Relaxed structures: CrAl5

In CrAl5, one Cr atom in 6 was replaced by Mn or Mo. All runs used one cell of 36 atoms, in which the atoms and the lattice relaxed.

CrAl5 (C2/c), relaxed in PBEsol:
{"group": "C2/c", "cell": {"a": 8.37, "b": 4.832, "c": 9.016, "beta": 108.0}, "sites": [["Al", "4e", 0, 0.1003, 0.25], ["Al", "8f", 0.0806, 0.25, 0.992], ["Al", "8f", 0.1751, 0.425, 0.75], ["Cr", "4d", 0.25, 0.25, 0.5]]}

CrAl5 (C2/c), relaxed in HSE06:
{"group": "C2/c", "cell": {"a": 8.368, "b": 4.83, "c": 8.988, "beta": 108.02}, "sites": [["Al", "4e", 0, 0.1024, 0.25], ["Al", "8f", 0.0803, 0.25, 0.9909], ["Al", "8f", 0.1761, 0.4258, 0.7499], ["Cr", "4d", 0.25, 0.25, 0.5]]}

Mn substituting for Cr in CrAl5 (C2/c), 1 in 6, spin-polarized, relaxed in PBEsol:
{"group": "P-1", "cell": {"a": 8.354, "b": 8.355, "c": 9.028, "alpha": 81.14, "beta": 72.05, "gamma": 60.0}, "sites": [["Al", "2i", 0.0025, 0.3332, 0.9923], ["Al", "2i", 0.133, 0.8836, 0.2498], ["Al", "2i", 0.1335, 0.2331, 0.2497], ["Al", "2i", 0.1501, 0.5498, 0.2503], ["Al", "2i", 0.164, 0.3334, 0.5074], ["Al", "2i", 0.1691, 0.0001, 0.4924], ["Al", "2i", 0.1837, 0.7833, 0.7498], ["Al", "2i", 0.1998, 0.45, 0.7498], ["Al", "2i", 0.2013, 0.0997, 0.7492], ["Al", "2i", 0.3315, 0.9998, 0.0061], ["Al", "2i", 0.3362, 0.6666, 0.9924], ["Al", "2i", 0.4667, 0.5669, 0.2503], ["Al", "2i", 0.4669, 0.2159, 0.2507], ["Al", "2i", 0.4833, 0.884, 0.2503], ["Al", "2i", 0.4976, 0.6667, 0.5074], ["Cr", "1a", 0, 0, 0], ["Cr", "2i", 0.1667, 0.6669, 0.4998], ["Cr", "2i", 0.3329, 0.3347, 0], ["Mn", "1f", 0.5, 0, 0.5]]}

Mn substituting for Cr in CrAl5 (C2/c), 1 in 6, spin-polarized, relaxed in HSE06 (doubtful):
{"group": "P-1", "cell": {"a": 8.487, "b": 8.502, "c": 9.655, "alpha": 81.54, "beta": 72.83, "gamma": 60.09}, "sites": [["Al", "2i", 0.0007, 0.3337, 0.997], ["Al", "2i", 0.0246, 0.1131, 0.25], ["Al", "2i", 0.029, 0.7792, 0.2503], ["Al", "2i", 0.0294, 0.4411, 0.2496], ["Al", "2i", 0.1659, 0.3336, 0.5025], ["Al", "2i", 0.1677, 0.9998, 0.4974], ["Al", "2i", 0.3035, 0.892, 0.7501], ["Al", "2i", 0.3036, 0.5542, 0.7506], ["Al", "2i", 0.3087, 0.2213, 0.7501], ["Al", "2i", 0.3322, 0.9997, 0.0036], ["Al", "2i", 0.3341, 0.6668, 0.9977], ["Al", "2i", 0.3586, 0.4457, 0.2498], ["Al", "2i", 0.362, 0.1131, 0.2502], ["Al", "2i", 0.3623, 0.7752, 0.2505], ["Al", "2i", 0.499, 0.6672, 0.5026], ["Cr", "1a", 0, 0, 0], ["Cr", "2i", 0.1671, 0.6665, 0.4996], ["Cr", "2i", 0.3344, 0.3319, 0.9999], ["Mn", "1f", 0.5, 0, 0.5]]}

Mo substituting for Cr in CrAl5 (C2/c), 1 in 6, relaxed in PBEsol:
{"group": "P-1", "cell": {"a": 8.396, "b": 8.396, "c": 9.041, "alpha": 98.89, "beta": 98.89, "gamma": 119.99}, "sites": [["Al", "2i", 0.0011, 0.3348, 0.0073], ["Al", "2i", 0.0168, 0.1338, 0.7502], ["Al", "2i", 0.033, 0.4664, 0.7506], ["Al", "2i", 0.0338, 0.8174, 0.7503], ["Al", "2i", 0.1616, 0.4969, 0.4918], ["Al", "2i", 0.1673, 0.1673, 0.5079], ["Al", "2i", 0.2975, 0.196, 0.2466], ["Al", "2i", 0.2998, 0.8504, 0.2498], ["Al", "2i", 0.314, 0.5332, 0.2462], ["Al", "2i", 0.33, 0.329, 0.9913], ["Al", "2i", 0.3368, 0.0021, 0.0072], ["Al", "2i", 0.3495, 0.7994, 0.7499], ["Al", "2i", 0.3653, 0.4832, 0.7534], ["Al", "2i", 0.3672, 0.1329, 0.7499], ["Al", "2i", 0.4976, 0.1621, 0.4921], ["Cr", "1a", 0, 0, 0], ["Cr", "2i", 0.1667, 0.8333, 0.5001], ["Cr", "2i", 0.3335, 0.6673, 0], ["Mo", "1h", 0.5, 0.5, 0.5]]}

Mo substituting for Cr in CrAl5 (C2/c), 1 in 6, relaxed in HSE06:
{"group": "P-1", "cell": {"a": 8.394, "b": 8.394, "c": 9.017, "alpha": 98.9, "beta": 98.91, "gamma": 119.99}, "sites": [["Al", "2i", 0.0026, 0.3373, 0.0081], ["Al", "2i", 0.1322, 0.3679, 0.7497], ["Al", "2i", 0.1334, 0.0158, 0.7505], ["Al", "2i", 0.1509, 0.701, 0.7506], ["Al", "2i", 0.1614, 0.4972, 0.4908], ["Al", "2i", 0.1673, 0.1674, 0.509], ["Al", "2i", 0.1812, 0.9654, 0.2498], ["Al", "2i", 0.1962, 0.2963, 0.2462], ["Al", "2i", 0.2015, 0.6518, 0.2499], ["Al", "2i", 0.3286, 0.3298, 0.9901], ["Al", "2i", 0.335, 0.0015, 0.0086], ["Al", "2i", 0.4658, 0.0334, 0.7509], ["Al", "2i", 0.4659, 0.6848, 0.7542], ["Al", "2i", 0.4846, 0.3657, 0.7536], ["Al", "2i", 0.4966, 0.1609, 0.4906], ["Cr", "1a", 0, 0, 0], ["Cr", "2i", "1/6", 0.8332, 0.4998], ["Cr", "2i", 0.3328, 0.6666, 0], ["Mo", "1h", 0.5, 0.5, 0.5]]}
